Relaxed structures from a DFT study of these cases:
- an O vacancy with added H near the interface of nitrided SiO2 on the polar faces of 4H-SiC
- an O vacancy near the interface of nitrided SiO2 on the polar faces of 4H-SiC

They can include metastable forms and reference structures, such as a clean host or a free molecule. Learned potentials proposed many of the starting structures, and made any amorphous part.

A periodic cell (C83H3N13O61Si122), relaxed in r2SCAN:
282
Lattice="11.0972 0 0 -0.4268 11.089 0 -0.4669 -0.38 26.8402" pbc="T T T"
C 7.987 0.697 0.539
C 2.025 2.054 0.717
C 3.283 7.286 0.703
C 0.204 7.944 0.7
C 10.126 2.937 0.801
C 6.338 6.51 0.765
N 5.003 1.369 0.931
C 1.211 5.053 0.87
N 8.373 8.779 0.897
N 5.404 9.559 0.875
N 2.447 10.242 0.948
N 10.541 10.964 0.904
N 7.092 3.601 0.979
N 4.191 4.277 0.981
N 9.246 5.818 1.017
Si 9.726 1.13 1.311
Si 5.025 7.846 1.291
Si 1.991 8.544 1.344
Si 10.044 9.282 1.308
Si 7.102 10.001 1.259
Si 1.575 0.318 1.365
Si 6.68 1.894 1.355
Si 3.756 2.581 1.37
Si 0.761 3.326 1.432
Si 8.773 4.129 1.441
Si 5.84 4.77 1.444
Si 2.942 5.509 1.432
Si 8.046 7.069 1.416
Si 4.137 10.75 1.37
Si -0.162 6.243 1.476
C 9.681 1.124 3.219
C 6.709 1.846 3.249
C 4.991 7.763 3.208
C 1.99 8.488 3.241
C 10.123 9.23 3.221
C 7.127 10.02 3.193
C 1.576 0.369 3.257
C 3.711 2.581 3.267
C 0.743 3.324 3.299
C 8.829 4.078 3.308
C 5.854 4.818 3.311
C 2.88 5.554 3.301
C -0.122 6.277 3.327
C 7.978 7.047 3.29
C 4.14 10.723 3.258
Si 6.275 0.13 3.886
Si 3.285 0.859 3.9
Si 0.297 1.594 3.892
Si 8.405 2.342 3.898
Si 5.425 3.078 3.907
Si 2.451 3.818 3.921
Si 10.545 4.55 3.932
Si 7.555 5.318 3.932
Si 4.581 6.052 3.914
Si 1.588 6.776 3.918
Si 9.688 7.528 3.917
Si 6.697 8.287 3.87
Si 3.708 8.995 3.873
Si 0.719 9.729 3.883
Si 8.835 10.478 3.855
C 6.274 0.124 5.79
C 3.288 0.859 5.795
C 0.298 1.593 5.786
C 8.41 2.337 5.793
C 5.43 3.079 5.797
C 2.445 3.82 5.806
C 10.546 4.555 5.812
C 7.556 5.31 5.814
C 4.578 6.049 5.803
C 1.585 6.776 5.809
C 9.687 7.523 5.804
C 6.694 8.268 5.78
C 3.709 8.989 5.782
C 0.725 9.723 5.783
C 8.834 10.467 5.763
Si 1.579 0.357 6.407
Si 9.688 1.096 6.404
Si 6.705 1.845 6.425
Si 3.725 2.586 6.42
Si 0.733 3.32 6.418
Si 8.831 4.069 6.418
Si 5.85 4.809 6.431
Si 2.874 5.548 6.425
Si -0.131 6.289 6.423
Si 7.978 7.035 6.429
Si 4.993 7.769 6.426
Si 2.006 8.499 6.43
Si 10.115 9.244 6.421
Si 7.127 9.985 6.415
Si 4.139 10.715 6.42
C 1.582 0.349 8.29
C 9.688 1.089 8.286
C 6.705 1.845 8.318
C 3.73 2.587 8.3
C 0.733 3.32 8.302
C 8.826 4.071 8.292
C 5.847 4.804 8.322
C 2.876 5.545 8.305
C -0.136 6.29 8.302
C 7.981 7.026 8.325
C 4.992 7.761 8.32
C 2.004 8.494 8.33
C 10.117 9.244 8.317
C 7.126 9.977 8.311
C 4.138 10.71 8.319
Si -0.118 -0.121 8.947
Si 7.986 0.612 8.947
Si 4.995 1.349 8.949
Si 2.032 2.063 8.9
Si 10.09 2.821 8.884
Si 1.162 5.077 8.904
Si 7.131 3.575 8.95
Si 4.143 4.31 8.959
Si 9.265 5.782 8.953
Si 6.271 6.53 8.955
Si 3.287 7.262 8.966
Si 0.29 8.004 8.962
Si 8.411 8.754 8.952
Si 5.419 9.479 8.956
Si 2.428 10.218 8.963
C 10.083 2.817 10.737
C 7.988 0.614 10.846
C 4.989 1.347 10.844
C 2.042 2.052 10.764
C 7.137 3.577 10.848
C 1.164 5.085 10.768
C 8.414 8.757 10.849
C -0.111 -0.115 10.854
C 4.147 4.31 10.869
C 9.268 5.77 10.863
C 6.275 6.526 10.851
C 3.279 7.251 10.874
C 0.277 7.995 10.873
C 5.414 9.467 10.858
C 2.421 10.21 10.876
Si 0.729 3.315 11.175
Si 1.589 0.376 11.515
Si 9.706 1.127 11.46
Si 6.699 1.853 11.457
Si 3.704 2.582 11.477
Si 8.859 4.027 11.483
Si 5.866 4.804 11.492
Si 2.844 5.521 11.503
Si -0.123 6.253 11.507
Si 7.989 7.024 11.457
Si 4.986 7.734 11.503
Si 1.983 8.475 11.499
Si 10.118 9.261 11.489
Si 7.121 9.979 11.472
Si 4.137 10.708 11.474
C 0.728 3.307 12.901
C 6.664 1.856 13.317
C 7.999 7.032 13.324
C 9.731 1.144 13.355
C 3.687 2.595 13.39
C 8.89 3.999 13.432
C 5.905 4.814 13.406
C 2.825 5.483 13.445
C 4.97 7.705 13.424
C 1.967 8.462 13.384
C 10.117 9.287 13.399
C 7.113 9.989 13.362
C 4.129 10.689 13.366
C 1.596 0.396 13.51
C -0.131 6.226 13.462
Si 0.359 1.812 13.919
Si 2.211 3.716 13.91
Si -0.38 4.356 13.935
Si 3.683 8.961 13.939
Si 6.242 0.136 13.956
Si 3.337 0.871 14.028
Si 8.376 2.271 14.046
Si 5.424 3.111 14
Si 7.662 5.306 13.958
Si 9.679 7.561 13.971
Si 6.7 8.243 13.991
Si 8.817 10.531 13.961
Si 4.555 5.949 14.063
Si 1.565 6.71 14.097
Si 0.722 9.724 14.082
C 0.736 3.275 15.224
H 6.706 8.235 15.472
O 7.946 5.441 15.578
O 3.494 8.927 15.564
O 8.582 10.779 15.593
N 6.313 0.417 15.694
O 3.652 0.972 15.653
O 4.568 5.684 15.707
N 9.51 7.767 15.682
N 5.421 3.107 15.768
N 0.745 9.416 15.831
N 1.634 6.78 15.876
Si 7.96 0.903 16.044
Si 5.077 1.466 16.307
H 0.734 3.249 16.313
Si 2.14 8.421 16.301
Si 8.993 6.318 16.453
Si 5.037 4.508 16.743
O 10.362 5.436 16.725
Si -0.615 8.771 16.71
Si 0.616 6.252 17.199
O 7.96 1.122 17.642
O 6.136 5.19 17.738
O 0.032 7.682 17.74
O 3.927 3.949 17.824
O 8.242 6.781 17.775
O 2.601 8.394 17.826
O 9.764 9.694 17.824
O 4.927 1.537 17.925
Si 6.872 6.395 18.527
O 1.167 5.669 18.631
O 5.953 7.729 18.619
Si 3.996 2.609 18.745
O 0.279 0.691 18.779
O 2.511 2.008 18.908
Si 7.618 0.515 19.114
O 6.059 10.423 19.125
Si 9.993 10.528 19.183
Si 2.481 8.881 19.345
O 2.044 10.435 19.316
Si 1.719 0.765 19.52
Si 5.564 8.941 19.629
O 8.978 -0.119 19.673
O 3.98 8.882 19.943
O 7.417 5.906 19.963
Si 0.687 6.411 20.037
O 7.359 1.801 20.059
O 10.142 6.264 20.12
O 1.454 7.868 20.107
O 4.58 2.827 20.225
O -0.432 9.881 20.55
Si 8.802 5.553 20.734
O 8.907 3.92 20.771
O 6.279 8.575 21.023
O 1.437 0.898 21.124
Si 7.892 2.751 21.272
O 1.184 5.679 21.4
Si 5.12 2.649 21.734
Si 0.203 10.736 21.803
O 6.533 3.436 21.856
O 5.458 1.111 22.143
O 7.676 10.449 22.107
O 8.593 6.079 22.238
O 8.617 1.882 22.438
Si 6.653 9.252 22.422
O 10.552 0.166 22.761
O 3.991 3.141 22.765
O 1.244 9.943 22.767
Si 8.982 0.392 22.966
Si 1.291 5.794 23.004
O 5.365 9.843 23.196
O 7.347 8.16 23.344
O 2.358 6.923 23.447
Si 5.296 0.253 23.507
O 1.825 4.379 23.548
Si 7.731 6.613 23.473
O 6.391 5.724 23.671
O -0.096 6.144 23.746
O 3.731 0.219 23.828
Si 3.183 3.68 24.045
Si 2.032 10.374 24.126
O 8.618 0.05 24.527
O 4.59 7.342 24.714
O 6.132 0.875 24.772
O 4.19 4.707 24.788
Si 5.295 5.882 24.837
O 8.63 6.578 24.8
Si 2.99 7.539 24.794
O 2.556 9.072 24.904
O 1.514 0.151 25.104
O 2.653 2.548 25.074
Si 10.112 6.068 25.097
O -0.051 2.182 25.214
O 8.265 2.38 25.349
Si 7.598 0.874 25.498
O 9.957 4.485 25.461
Si 1.426 1.664 25.679
Si 9.729 2.924 25.824
O 2.517 6.722 26.124
O -0.297 7.149 26.13
O 6.132 5.867 26.214
H 0.785 4.682 26.619

A periodic cell (C83H3N13O61Si122, charge +1, net moment 1 μB), relaxed in r2SCAN:
282
Lattice="11.0972 0 0 -0.4268 11.089 0 -0.4669 -0.38 26.8402" pbc="T T T"
C 7.981 0.688 0.546
C 2.021 2.045 0.719
C 3.28 7.277 0.702
C 0.202 7.935 0.698
C 10.123 2.927 0.802
C 6.336 6.502 0.763
N 4.999 1.362 0.931
C 1.208 5.045 0.871
N 8.369 8.771 0.896
N 5.4 9.552 0.875
N 2.444 10.235 0.949
N 10.537 10.957 0.905
N 7.089 3.593 0.979
N 4.187 4.27 0.981
N 9.244 5.81 1.017
Si 9.723 1.122 1.31
Si 5.022 7.839 1.286
Si 1.987 8.537 1.34
Si 10.04 9.275 1.302
Si 7.098 9.993 1.258
Si 1.571 0.31 1.364
Si 6.675 1.887 1.354
Si 3.751 2.574 1.367
Si 0.757 3.318 1.43
Si 8.77 4.121 1.437
Si 5.836 4.762 1.44
Si 2.938 5.501 1.43
Si 8.043 7.062 1.411
Si 4.133 10.743 1.366
Si -0.164 6.236 1.474
C 9.677 1.118 3.22
C 6.704 1.84 3.25
C 4.988 7.757 3.207
C 1.986 8.482 3.24
C 10.119 9.224 3.22
C 7.123 10.013 3.193
C 1.571 0.362 3.257
C 3.706 2.575 3.267
C 0.739 3.318 3.3
C 8.825 4.072 3.307
C 5.85 4.812 3.31
C 2.876 5.548 3.302
C -0.126 6.271 3.327
C 7.974 7.041 3.289
C 4.136 10.717 3.257
Si 8.831 10.471 3.85
Si 6.27 0.124 3.881
Si 3.28 0.853 3.895
Si 0.293 1.589 3.888
Si 8.401 2.336 3.893
Si 5.42 3.073 3.902
Si 2.447 3.812 3.917
Si 10.541 4.545 3.927
Si 7.551 5.312 3.926
Si 4.577 6.046 3.909
Si 1.585 6.77 3.913
Si 9.684 7.522 3.911
Si 6.693 8.281 3.864
Si 3.704 8.99 3.868
Si 0.716 9.723 3.878
C 6.269 0.12 5.789
C 3.283 0.855 5.795
C 0.294 1.589 5.786
C 8.406 2.333 5.792
C 5.426 3.075 5.797
C 2.441 3.816 5.806
C 10.542 4.551 5.811
C 7.551 5.306 5.812
C 4.574 6.045 5.801
C 1.581 6.772 5.808
C 9.682 7.519 5.803
C 6.689 8.264 5.779
C 3.705 8.986 5.781
C 0.721 9.719 5.782
C 8.83 10.463 5.763
Si 1.575 0.353 6.401
Si 9.684 1.092 6.395
Si 6.7 1.841 6.416
Si 3.721 2.582 6.413
Si 0.729 3.317 6.411
Si 8.827 4.066 6.409
Si 5.846 4.806 6.423
Si 2.869 5.545 6.418
Si -0.134 6.285 6.414
Si 7.973 7.032 6.42
Si 4.988 7.766 6.419
Si 2.001 8.495 6.423
Si 10.111 9.241 6.413
Si 7.122 9.98 6.407
Si 4.135 10.711 6.413
C 1.578 0.347 8.29
C 9.684 1.087 8.285
C 6.7 1.843 8.316
C 3.726 2.585 8.3
C 0.73 3.318 8.301
C 8.822 4.069 8.291
C 5.842 4.803 8.319
C 2.871 5.543 8.304
C -0.139 6.289 8.299
C 7.976 7.025 8.322
C 4.987 7.759 8.318
C 1.999 8.492 8.329
C 10.113 9.242 8.316
C 7.121 9.975 8.31
C 4.133 10.708 8.319
Si -0.123 -0.124 8.936
Si 7.981 0.609 8.933
Si 4.989 1.347 8.938
Si 2.028 2.061 8.894
Si 10.089 2.82 8.871
Si 7.124 3.575 8.935
Si 1.158 5.076 8.897
Si 9.262 5.785 8.937
Si 6.266 6.529 8.947
Si 8.406 8.752 8.943
Si 5.414 9.476 8.948
Si 4.138 4.309 8.951
Si 3.282 7.261 8.959
Si 0.286 8.002 8.954
Si 2.422 10.216 8.956
C 10.081 2.817 10.733
C 7.983 0.613 10.845
C 4.983 1.346 10.846
C 2.038 2.05 10.763
C 7.131 3.578 10.843
C 1.159 5.086 10.766
C 6.27 6.526 10.85
C 8.409 8.758 10.846
C -0.115 -0.116 10.857
C 4.141 4.31 10.868
C 9.265 5.779 10.854
C 3.274 7.252 10.873
C 0.274 7.996 10.871
C 5.408 9.466 10.857
C 2.415 10.209 10.875
Si 0.729 3.317 11.168
Si 9.703 1.126 11.431
Si 6.691 1.853 11.427
Si 8.857 4.041 11.439
Si 7.982 7.026 11.449
Si 1.587 0.376 11.51
Si 3.697 2.585 11.471
Si 5.857 4.806 11.485
Si 2.839 5.523 11.498
Si -0.124 6.255 11.501
Si 4.979 7.731 11.498
Si 1.979 8.474 11.496
Si 10.115 9.256 11.481
Si 7.114 9.974 11.457
Si 4.129 10.703 11.464
C 0.727 3.307 12.897
C 6.654 1.854 13.325
C 7.994 7.035 13.32
C 9.728 1.141 13.373
C 3.684 2.595 13.39
C 8.892 4.017 13.403
C 5.9 4.814 13.406
C 2.82 5.485 13.443
C 4.964 7.704 13.426
C 1.961 8.463 13.384
C 10.113 9.287 13.397
C 7.108 9.987 13.359
C 4.123 10.69 13.362
C 1.589 0.397 13.511
C -0.134 6.228 13.462
Si 6.234 0.122 13.931
Si 0.374 1.822 13.927
Si 8.378 2.306 13.852
Si 2.21 3.723 13.907
Si -0.371 4.363 13.931
Si 3.675 8.958 13.941
Si 8.809 10.514 13.936
Si 3.328 0.872 14.022
Si 5.408 3.123 14.005
Si 7.651 5.315 13.951
Si 9.675 7.559 13.974
Si 6.691 8.235 13.987
Si 4.545 5.948 14.067
Si 1.563 6.714 14.103
Si 0.72 9.722 14.088
C 0.737 3.28 15.224
H 6.706 8.245 15.47
O 3.642 0.966 15.649
O 7.962 5.426 15.565
O 3.49 8.934 15.566
O 8.585 10.741 15.594
N 6.278 0.388 15.692
O 4.558 5.666 15.708
N 9.505 7.767 15.684
N 5.42 3.095 15.77
N 0.74 9.415 15.834
N 1.636 6.782 15.88
Si 7.875 0.635 16.189
Si 5.042 1.477 16.32
H 0.733 3.256 16.313
Si 2.14 8.424 16.313
Si 8.996 6.311 16.453
O 10.367 5.434 16.718
Si -0.614 8.762 16.717
Si 5.029 4.5 16.754
Si 0.621 6.246 17.206
O 7.935 0.985 17.724
O 6.138 5.176 17.732
O 0.033 7.676 17.744
O 3.925 3.925 17.83
O 8.235 6.772 17.769
O 2.602 8.406 17.835
O 9.751 9.687 17.825
O 4.92 1.519 17.932
Si 6.88 6.367 18.54
O 1.17 5.654 18.63
O 5.962 7.699 18.657
O 0.296 0.651 18.795
Si 3.999 2.596 18.774
O 2.518 1.992 18.953
Si 7.624 0.444 19.249
O 6.055 10.375 19.232
Si 10.017 10.485 19.207
Si 2.482 8.859 19.369
O 2.075 10.423 19.359
Si 1.727 0.742 19.559
O 9.008 -0.178 19.738
Si 5.558 8.875 19.702
O 7.433 5.849 19.956
Si 0.691 6.382 20.048
O 3.973 8.819 19.98
O 7.398 1.779 20.111
O 10.147 6.236 20.122
O 1.45 7.842 20.108
O 4.62 2.821 20.232
O -0.395 9.825 20.554
O 8.924 3.909 20.84
Si 8.811 5.539 20.76
O 6.27 8.498 21.09
O 1.416 0.87 21.154
Si 7.914 2.737 21.336
O 1.192 5.652 21.406
Si 5.127 2.631 21.757
Si 0.205 10.686 21.825
O 6.544 3.409 21.9
O 7.617 10.446 22.129
O 5.452 1.088 22.151
O 8.584 6.126 22.235
O 8.644 1.854 22.482
Si 6.627 9.225 22.474
O 10.53 0.077 22.767
O 3.982 3.124 22.764
O 1.255 9.908 22.784
Si 8.972 0.349 22.993
Si 1.292 5.779 23.013
O 5.323 9.815 23.216
O 2.351 6.916 23.45
O 7.347 8.171 23.416
Si 5.281 0.236 23.521
Si 7.731 6.617 23.496
O 1.827 4.368 23.562
O 6.394 5.718 23.669
O -0.101 6.126 23.742
O 3.717 0.219 23.842
Si 3.183 3.663 24.053
Si 2.033 10.357 24.145
O 8.613 0.013 24.553
O 4.59 7.323 24.711
O 6.131 0.857 24.776
O 4.199 4.684 24.789
Si 5.297 5.866 24.837
O 8.632 6.551 24.816
Si 2.991 7.524 24.797
O 2.569 9.06 24.923
O 1.505 0.131 25.114
O 2.651 2.529 25.079
Si 10.118 6.049 25.1
O -0.056 2.16 25.212
O 8.263 2.359 25.35
Si 7.594 0.857 25.509
O 9.964 4.466 25.463
Si 1.421 1.648 25.681
Si 9.727 2.906 25.823
O 2.519 6.702 26.124
O -0.291 7.135 26.129
O 6.134 5.856 26.214
H 0.782 4.672 26.62

A periodic cell (C83H3N13O61Si122, charge +2), relaxed in r2SCAN:
282
Lattice="11.0972 0 0 -0.4268 11.089 0 -0.4669 -0.38 26.8402" pbc="T T T"
C 7.987 0.701 0.544
C 2.025 2.057 0.723
C 3.283 7.289 0.704
C 0.204 7.947 0.703
C 10.126 2.941 0.806
C 6.339 6.513 0.767
N 5.003 1.374 0.939
C 1.212 5.056 0.877
N 8.373 8.782 0.904
N 5.404 9.564 0.881
N 10.541 10.968 0.912
N 7.093 3.605 0.989
N 4.191 4.281 0.99
N 9.247 5.82 1.026
N 2.447 10.246 0.955
Si 9.726 1.135 1.309
Si 5.025 7.849 1.284
Si 1.99 8.548 1.341
Si 10.044 9.286 1.306
Si 7.103 10.006 1.254
Si 1.574 0.323 1.363
Si 6.681 1.898 1.353
Si 3.754 2.585 1.368
Si 0.761 3.328 1.432
Si 8.775 4.132 1.44
Si 5.84 4.774 1.444
Si 2.942 5.512 1.431
Si 8.047 7.072 1.414
Si 4.136 10.755 1.366
Si -0.161 6.246 1.475
C 9.681 1.13 3.226
C 4.992 7.766 3.211
C 1.989 8.492 3.246
C 10.123 9.234 3.23
C 7.128 10.024 3.197
C 1.575 0.374 3.264
C 6.708 1.851 3.256
C 3.709 2.586 3.274
C 0.743 3.328 3.309
C 8.83 4.081 3.317
C 5.854 4.821 3.32
C 2.879 5.557 3.309
C -0.122 6.28 3.334
C 7.979 7.05 3.296
C 4.139 10.728 3.262
Si 6.274 0.134 3.879
Si 3.284 0.864 3.896
Si 0.297 1.599 3.891
Si 8.405 2.346 3.896
Si 5.422 3.081 3.905
Si 2.45 3.822 3.92
Si 10.545 4.554 3.932
Si 7.556 5.32 3.931
Si 4.579 6.055 3.911
Si 1.588 6.779 3.914
Si 9.689 7.531 3.914
Si 6.698 8.291 3.861
Si 3.709 8.999 3.864
Si 0.72 9.736 3.879
Si 8.835 10.484 3.851
C 6.274 0.128 5.792
C 3.287 0.864 5.803
C 0.297 1.6 5.8
C 8.409 2.342 5.803
C 5.425 3.082 5.807
C 2.442 3.824 5.819
C 10.547 4.558 5.825
C 7.558 5.31 5.824
C 4.575 6.051 5.812
C 1.584 6.78 5.816
C 9.69 7.525 5.813
C 6.695 8.271 5.781
C 3.711 8.994 5.782
C 0.726 9.733 5.79
C 8.835 10.476 5.773
Si 1.581 0.367 6.405
Si 9.687 1.107 6.404
Si 6.702 1.849 6.415
Si 3.72 2.588 6.419
Si 0.732 3.326 6.419
Si 8.834 4.069 6.42
Si 5.85 4.812 6.422
Si 2.869 5.551 6.424
Si -0.127 6.29 6.423
Si 7.979 7.038 6.419
Si 4.994 7.774 6.412
Si 2.007 8.505 6.413
Si 10.115 9.25 6.407
Si 7.127 9.988 6.401
Si 4.141 10.719 6.405
C 1.585 0.366 8.312
C 9.688 1.105 8.311
C 6.7 1.851 8.32
C 3.72 2.59 8.323
C 0.732 3.326 8.326
C 8.834 4.069 8.317
C 5.849 4.807 8.324
C 2.867 5.546 8.327
C -0.13 6.288 8.324
C 7.981 7.03 8.326
C 4.993 7.765 8.315
C 2.004 8.502 8.322
C 10.116 9.248 8.313
C 7.126 9.981 8.308
C 4.14 10.716 8.317
Si -0.121 -0.122 8.924
Si 7.975 0.614 8.924
Si 4.993 1.352 8.937
Si 2.018 2.086 8.922
Si 10.109 2.835 8.912
Si 7.131 3.578 8.941
Si 4.148 4.315 8.948
Si 1.157 5.065 8.928
Si 9.261 5.79 8.944
Si 6.271 6.534 8.941
Si 3.289 7.273 8.942
Si 0.293 8.013 8.941
Si 8.409 8.757 8.937
Si 5.419 9.482 8.939
Si 2.435 10.22 8.935
C -0.116 -0.116 10.845
C 7.966 0.611 10.833
C 4.988 1.349 10.846
C 2.02 2.083 10.843
C 10.116 2.832 10.82
C 1.158 5.069 10.845
C 6.272 6.531 10.847
C 8.41 8.761 10.843
C 7.139 3.579 10.852
C 4.152 4.315 10.867
C 9.263 5.779 10.866
C 3.283 7.268 10.852
C 0.282 8.011 10.855
C 5.411 9.47 10.851
C 2.435 10.204 10.861
Si 0.734 3.339 11.336
Si 1.605 0.346 11.436
Si 9.668 1.107 11.392
Si 7.979 7.032 11.447
Si 6.696 1.859 11.452
Si 3.727 2.59 11.464
Si 8.844 4.046 11.477
Si 5.87 4.813 11.483
Si 2.871 5.553 11.466
Si -0.135 6.29 11.476
Si 4.987 7.741 11.489
Si 1.986 8.472 11.481
Si 10.111 9.255 11.471
Si 7.111 9.972 11.459
Si 4.145 10.709 11.465
C 0.712 3.204 13.236
C 9.654 1.081 13.318
C 6.675 1.855 13.316
C 7.986 7.037 13.318
C 3.723 2.59 13.393
C 8.868 4.008 13.448
C 5.904 4.818 13.402
C 2.855 5.535 13.381
C -0.134 6.285 13.412
C 4.966 7.712 13.416
C 1.973 8.445 13.368
C 10.109 9.285 13.386
C 7.089 9.975 13.354
C 4.125 10.692 13.361
C 1.626 0.312 13.498
Si 0.275 1.48 13.575
Si 2.43 3.822 13.86
Si 10.585 4.552 13.908
Si 3.681 8.96 13.939
Si 6.238 0.134 13.96
Si 3.356 0.865 14.036
Si 5.464 3.117 14.019
Si 7.632 5.33 13.969
Si 9.649 7.582 13.971
Si 6.683 8.24 13.993
Si 8.772 10.469 13.961
Si 8.361 2.269 14.074
Si 4.577 5.971 14.06
Si 1.572 6.719 14.096
Si 0.719 9.651 14.085
C 0.854 3.702 14.859
H 6.691 8.235 15.474
H 0.656 2.913 15.596
O 7.935 5.453 15.578
O 3.487 8.928 15.558
O 8.573 10.768 15.579
N 6.303 0.415 15.691
O 3.643 0.989 15.651
O 4.541 5.664 15.688
N 9.497 7.777 15.674
N 5.434 3.109 15.772
N 0.747 9.395 15.82
N 1.635 6.766 15.859
Si 7.947 0.872 16.068
Si 5.076 1.472 16.325
Si 2.146 8.405 16.312
Si 8.982 6.329 16.463
O 10.36 5.431 16.669
Si -0.62 8.77 16.716
Si 5.036 4.515 16.759
Si 0.614 6.236 17.199
O 7.958 1.114 17.647
O 6.134 5.217 17.722
O 0.022 7.664 17.718
O 3.923 3.941 17.816
O 8.24 6.792 17.78
O 2.603 8.357 17.827
O 9.778 9.706 17.815
O 4.928 1.541 17.929
Si 6.867 6.411 18.546
O 1.153 5.651 18.622
O 5.947 7.74 18.618
O 0.265 0.701 18.781
Si 3.988 2.607 18.763
O 2.506 1.994 18.882
Si 7.608 0.509 19.135
O 6.04 10.429 19.115
Si 9.994 10.528 19.195
Si 2.471 8.871 19.347
O 2.02 10.419 19.262
Si 1.714 0.755 19.514
Si 5.553 8.949 19.641
O 8.965 -0.147 19.663
O 3.967 8.885 19.942
O 7.416 5.905 19.965
Si 0.68 6.393 20.049
O 7.362 1.803 20.058
O 10.137 6.251 20.109
O 1.439 7.854 20.089
O 4.569 2.828 20.232
O -0.426 9.881 20.55
Si 8.799 5.546 20.746
O 8.902 3.916 20.766
O 6.277 8.587 21.023
O 1.461 0.879 21.116
Si 7.887 2.753 21.282
O 1.184 5.671 21.406
Si 5.114 2.653 21.749
O 6.527 3.443 21.85
Si 0.21 10.735 21.813
O 5.456 1.116 22.148
O 7.682 10.451 22.106
O 8.594 6.075 22.244
O 8.609 1.885 22.445
Si 6.657 9.257 22.429
O 10.555 0.184 22.75
O 3.983 3.148 22.77
O 1.242 9.938 22.775
Si 8.984 0.396 22.97
Si 1.293 5.793 23.015
O 5.368 9.847 23.2
O 7.351 8.16 23.34
O 2.364 6.922 23.449
Si 5.293 0.254 23.513
Si 7.731 6.614 23.48
O 1.821 4.379 23.562
O 6.391 5.725 23.675
O -0.096 6.152 23.748
O 3.728 0.218 23.831
Si 3.181 3.683 24.057
Si 2.033 10.371 24.136
O 8.621 0.054 24.53
O 4.592 7.342 24.733
O 6.131 0.877 24.777
O 4.19 4.707 24.799
Si 5.297 5.881 24.843
O 8.629 6.581 24.807
Si 2.991 7.538 24.798
O 2.556 9.07 24.915
O 1.513 0.149 25.113
O 2.657 2.547 25.085
Si 10.113 6.073 25.098
O -0.052 2.183 25.22
O 8.264 2.385 25.355
Si 7.599 0.88 25.496
O 9.962 4.492 25.471
Si 1.425 1.664 25.679
Si 9.73 2.929 25.823
O 2.511 6.721 26.129
O -0.297 7.152 26.137
O 6.138 5.86 26.221
H 0.784 4.684 26.626
